Relaxed structures: R-3 TiNb3O6(11-20) on C2/c BiVO4(11-1)

1 cell of TiNb3O6(11-20) on 2 of BiVO4(11-1), with [1-10-1] along [1-10]; the film is strained by +3.0% and −4.4% in the plane and +1.5% along its normal. The learned potential PET-MAD placed the film on the substrate, for up to three pairs of terminations. DFT then relaxed up to 6 Å on each side of the interface, with the rest of the substrate held and the rest of the film rigid, and the same atoms of each slab alone.

The interface (16 Bi, 36 Nb, 136 O, 12 Ti and 16 V atoms), relaxed in r2SCAN+rVV10:
216
Lattice="2.558 6.3216 0 -7.6774 6.3216 0 0 0 57.6" pbc="T T F"
O -4.268 4.453 6.969
O 0.85 4.453 6.969
Bi -2.593 6.333 7.189
Bi 2.524 6.333 7.189
O -0.629 2.168 7.372
O -3.189 8.49 7.372
O -5.845 7.436 7.826
O -0.727 7.436 7.826
V -0.108 3.641 8.038
V -2.668 9.962 8.038
O -1.535 4.681 8.324
O -4.095 11.002 8.324
O -3.68 6.241 9.039
O 1.437 6.241 9.039
V -5.091 7.29 9.326
V 0.026 7.29 9.326
O 0.704 3.413 9.582
O -1.855 9.735 9.582
O -1.863 2.368 10.096
O -4.423 8.69 10.096
Bi -2.598 4.568 10.428
O -6.276 6.695 10.358
O -1.158 6.695 10.358
Bi -5.158 10.89 10.428
Bi -0.018 2.014 11.661
Bi -2.578 8.335 11.661
O -3.87 6.221 11.799
O 1.248 6.221 11.799
O -0.72 4.277 12.012
O -3.28 10.598 12.012
O -3.279 3.327 12.432
O -5.839 9.648 12.432
V -5.115 5.631 12.81
V 0.003 5.631 12.81
O -6.386 6.762 13.089
O -1.268 6.762 13.089
O -1.285 1.874 13.691
O -3.845 8.196 13.691
V -2.556 3.005 13.97
V -5.116 9.327 13.97
O -4.392 5.309 14.348
O 0.726 5.309 14.348
O -1.833 4.359 14.768
O -4.393 10.681 14.768
O -6.387 8.772 14.995
O -1.269 8.772 14.995
Bi 0.003 0.347 15.145
Bi -2.557 6.668 15.145
Bi 0.002 4.034 16.309
Bi -2.558 10.355 16.309
O -1.286 1.93 16.46
O -3.845 8.252 16.46
O -5.84 6.343 16.686
O -0.722 6.343 16.686
O -3.281 5.393 17.106
O 1.837 5.393 17.106
V -5.116 7.697 17.484
V 0.001 7.697 17.484
O -6.387 8.828 17.764
O -1.27 8.828 17.764
O -1.287 3.94 18.365
O -3.846 10.261 18.365
V -2.558 5.071 18.645
V -5.117 11.393 18.645
O -4.393 7.375 19.023
O 0.724 7.375 19.023
O -6.999 6.432 19.423
O -1.896 6.437 19.437
O -3.824 4.47 19.652
O 1.319 4.46 19.665
Bi -2.524 8.826 19.721
Bi 0.041 2.419 19.785
Bi -0.028 6.142 20.983
O -1.393 4.016 21.077
O -3.898 10.324 21.102
Bi -5.022 6.154 21.16
O -0.756 8.344 21.282
O -5.781 8.342 21.424
O -0.797 0.965 21.899
V -2.605 3.404 22.106
V -5.083 9.739 22.163
O -3.414 7.147 22.445
O 1.17 4.415 22.486
O -3.957 4.509 22.465
O -6.331 5.926 23.058
O -0.91 6.122 23.087
V -0.06 0.607 23.414
O -1.821 3.166 23.542
V -2.228 7.106 23.696
O -4.303 9.542 23.654
O -1.72 8.675 24.042
O 0.473 1.998 24.254
Bi -5.121 4.372 24.332
Bi 0.038 4.413 24.338
O 1.542 6.154 24.557
O -2.54 6.405 25.229
O -4.987 6.934 25.382
O -6.038 9.838 25.763
Nb -6.386 7.913 26.266
O -3.004 9.344 26.535
Nb -3.728 7.322 26.844
O -6.997 5.86 27.099
Nb -4.874 9.977 27.293
O -0.458 1.852 27.452
O -4.032 5.343 27.536
Ti -1.917 9.898 28.083
Ti 1.678 6.442 28.194
O 1.268 4.544 28.391
O -2.394 7.906 28.548
Nb -5.579 6.258 28.61
Nb 0.891 2.574 28.928
O -3.463 10.362 28.984
O 0.277 7.029 29.278
O -3.325 3.381 29.556
O -7.327 6.829 29.577
Nb -4.182 8.413 29.596
O -4.549 6.499 30.352
Nb -1.208 7.796 30.355
O -0.572 3.061 30.459
O -5.687 9.182 30.712
Nb -1.152 1.07 31.064
O -1.89 5.917 31.084
Nb -2.31 3.693 31.293
O -2.965 8.352 31.408
O 1.054 5.423 31.635
Ti 0.811 3.594 31.982
Ti -3.657 6.397 31.996
O -3.902 4.557 32.351
O 0.116 1.608 32.568
Nb -0.543 6.285 32.683
O -0.949 4.058 32.899
Nb -1.686 8.913 32.928
O -4.82 7.064 33.291
O -2.278 6.917 33.528
Nb -1.636 2.171 33.609
O -5.934 9.762 33.597
O 0.526 6.547 34.394
Nb -6.331 7.819 34.377
O -3.13 9.395 34.464
O -3.145 2.942 34.689
O -7.016 5.935 35.089
Nb -3.726 7.401 35.061
Nb -4.867 10.026 35.308
O -0.4 2.067 35.416
O -4.061 5.433 35.64
Ti -4.306 3.594 35.994
Ti 1.46 6.397 36.007
O 1.216 4.557 36.362
O -2.443 7.929 36.58
Nb -5.661 6.285 36.694
Nb 0.874 2.591 36.94
O -3.509 10.38 36.911
O 0.297 7.064 37.302
O -7.396 6.917 37.539
O -3.374 3.441 37.608
Nb -4.196 8.493 37.621
O -4.591 6.547 38.405
Nb -1.214 7.819 38.388
O -0.57 3.073 38.475
O -5.705 9.263 38.7
Nb -1.166 1.079 39.072
O -1.899 5.935 39.1
Nb -2.307 3.704 39.319
O -2.96 8.388 39.428
O 1.057 5.433 39.651
Ti 0.811 3.594 40.005
Ti -3.657 6.397 40.018
O -3.902 4.557 40.373
O 0.116 1.608 40.591
Nb -0.543 6.285 40.705
O -0.949 4.058 40.922
Nb -1.686 8.913 40.951
O -4.82 7.064 41.313
O -2.278 6.917 41.55
Nb -1.636 2.171 41.632
O -5.934 9.762 41.619
O 0.526 6.547 42.416
Nb -6.331 7.819 42.399
O -3.13 9.395 42.487
O -3.145 2.942 42.712
O -7.016 5.935 43.111
Nb -3.726 7.401 43.083
Nb -4.867 10.026 43.33
O -0.4 2.067 43.439
O -4.061 5.433 43.663
Ti -4.306 3.594 44.016
Ti 1.46 6.397 44.03
O 1.216 4.557 44.384
O -2.442 7.947 44.603
Nb -5.656 6.29 44.728
Nb 0.868 2.592 44.932
O -3.511 10.397 44.931
O 0.324 7.098 45.36
O -3.408 3.462 45.647
O -7.391 6.922 45.565
Nb -4.209 8.52 45.626
O -0.649 3.13 46.42
Nb -1.201 7.876 46.433
O -4.629 6.632 46.47
O -5.709 9.296 46.733
O -1.914 5.943 47.066
Nb -1.178 1.102 47.15
Nb -2.392 3.726 47.386
O -3.011 8.435 47.412
Ti 0.559 3.547 47.799
O 0.996 5.457 47.773
Ti -3.472 6.409 47.955
O -4.013 4.633 48.374
O 0.15 1.866 48.632
Nb -0.551 6.359 48.844
O -1.003 4.169 48.974
Nb -1.731 8.978 49.019
O -2.449 7.002 49.474
Nb -1.686 2.223 49.717
O 0.559 6.734 50.364
O -3.254 2.984 50.609

The strained slab of R-3 TiNb3O6(11-20) alone (36 Nb, 72 O and 12 Ti atoms), relaxed in r2SCAN+rVV10:
120
Lattice="2.558 6.3216 0 -7.6774 6.3216 0 0 0 38.4" pbc="T T F"
O -4.739 6.965 6.592
O -6.008 9.565 6.84
Nb -6.295 7.735 7.492
O -2.975 9.306 7.766
Nb -3.708 7.355 8.165
O -6.993 5.796 8.279
Nb -4.91 9.925 8.36
O -0.477 1.76 8.607
O -3.999 5.357 8.83
Ti -1.942 9.913 9.25
Ti 1.662 6.406 9.403
O 1.243 4.5 9.467
Nb -5.601 6.242 9.822
O -2.417 7.891 9.806
Nb 0.868 2.545 10.066
O -3.473 10.369 10.167
O 0.264 6.989 10.481
O -3.334 3.341 10.744
O -7.344 6.814 10.777
Nb -4.208 8.434 10.791
O -0.587 3.047 11.641
O -4.578 6.529 11.563
Nb -1.215 7.792 11.562
O -5.729 9.21 11.857
Nb -1.16 1.065 12.261
O -1.908 5.912 12.281
Nb -2.321 3.685 12.478
O -2.977 8.358 12.604
O 1.046 5.416 12.834
Ti 0.8 3.59 13.176
Ti -3.669 6.393 13.19
O -3.913 4.553 13.544
O 0.105 1.604 13.762
Nb -0.555 6.281 13.876
O -0.961 4.054 14.093
Nb -1.697 8.909 14.122
O -4.832 7.06 14.485
O -2.29 6.913 14.721
Nb -1.647 2.167 14.803
O -5.946 9.758 14.79
O 0.515 6.543 15.587
Nb -6.343 7.815 15.571
O -3.141 9.391 15.658
O -3.157 2.938 15.883
O -7.028 5.931 16.282
Nb -3.737 7.397 16.255
Nb -4.878 10.022 16.502
O -0.412 2.063 16.61
O -4.072 5.429 16.834
Ti -4.318 3.59 17.187
Ti 1.449 6.393 17.201
O 1.205 4.553 17.556
O -2.455 7.925 17.773
Nb -5.673 6.281 17.888
Nb 0.863 2.587 18.134
O -3.52 10.376 18.105
O 0.286 7.06 18.496
O -7.407 6.913 18.733
O -3.386 3.437 18.802
Nb -4.207 8.489 18.815
O -4.603 6.543 19.599
Nb -1.225 7.815 19.582
O -0.581 3.069 19.669
O -5.716 9.259 19.894
Nb -1.178 1.075 20.266
O -1.91 5.931 20.294
Nb -2.318 3.7 20.513
O -2.971 8.384 20.622
O 1.046 5.429 20.845
Ti 0.8 3.59 21.199
Ti -3.669 6.393 21.212
O -3.913 4.553 21.567
O 0.105 1.604 21.785
Nb -0.555 6.281 21.899
O -0.961 4.054 22.116
Nb -1.697 8.909 22.145
O -4.832 7.06 22.507
O -2.29 6.913 22.744
Nb -1.647 2.167 22.826
O -5.946 9.758 22.813
O 0.515 6.543 23.61
Nb -6.343 7.815 23.593
O -3.141 9.391 23.68
O -3.157 2.938 23.905
O -7.028 5.931 24.305
Nb -3.737 7.397 24.277
Nb -4.878 10.022 24.524
O -0.412 2.063 24.633
O -4.072 5.429 24.856
Ti -4.318 3.59 25.21
Ti 1.449 6.393 25.224
O 1.205 4.553 25.578
O -2.453 7.943 25.797
Nb -5.667 6.286 25.922
Nb 0.856 2.588 26.126
O -3.522 10.393 26.125
O 0.313 7.094 26.553
O -3.42 3.458 26.841
O -7.403 6.918 26.759
Nb -4.22 8.516 26.82
O -0.66 3.126 27.613
Nb -1.212 7.872 27.627
O -4.641 6.628 27.664
O -5.721 9.292 27.927
Nb -1.189 1.098 28.344
O -1.925 5.939 28.26
Nb -2.403 3.722 28.58
O -3.022 8.431 28.606
Ti 0.548 3.543 28.993
O 0.985 5.453 28.967
Ti -3.484 6.405 29.149
O -4.025 4.629 29.568
O 0.138 1.862 29.825
Nb -0.563 6.355 30.038
O -1.014 4.165 30.167
Nb -1.743 8.974 30.213
O -2.46 6.998 30.667
Nb -1.698 2.219 30.911
O 0.548 6.73 31.558
O -3.265 2.98 31.803
